Relaxed crystal structures

Ba5Co4MnO14 (P21), relaxed in r2SCAN+U:
{"group": "P2_1", "cell": {"a": 9.826, "b": 5.675, "c": 11.912, "beta": 90.03}, "sites": [["Ba", "2a", 0.0781, 0, 0.2276], ["Ba", "2a", 0.0863, 0.997, 0.5766], ["Ba", "2a", 0.2521, 0.5189, 0.9981], ["Ba", "2a", 0.4121, 0.0012, 0.7699], ["Ba", "2a", 0.4195, 0.998, 0.423], ["Co", "2a", 0.0839, 0.9995, 0.861], ["Co", "2a", 0.2498, 0.4975, 0.4996], ["Co", "2a", 0.2504, 0.4987, 0.7068], ["Co", "2a", 0.4171, 0.0013, 0.1397], ["Mn", "2a", 0.2498, 0.4995, 0.2923], ["O", "2a", 0.0863, 0.9735, 0.0061], ["O", "2a", 0.0897, 0.5035, 0.1947], ["O", "2a", 0.1033, 0.4969, 0.6032], ["O", "2a", 0.1683, 0.7495, 0.7993], ["O", "2a", 0.1693, 0.2611, 0.8096], ["O", "2a", 0.1761, 0.7185, 0.3928], ["O", "2a", 0.1767, 0.2775, 0.3915], ["O", "2a", 0.3236, 0.2771, 0.6032], ["O", "2a", 0.3243, 0.7188, 0.602], ["O", "2a", 0.3295, 0.2629, 0.1923], ["O", "2a", 0.3306, 0.7463, 0.1987], ["O", "2a", 0.397, 0.4974, 0.3923], ["O", "2a", 0.4134, 0.5049, 0.8033], ["O", "2a", 0.4197, 0.9814, 0.9943]]}
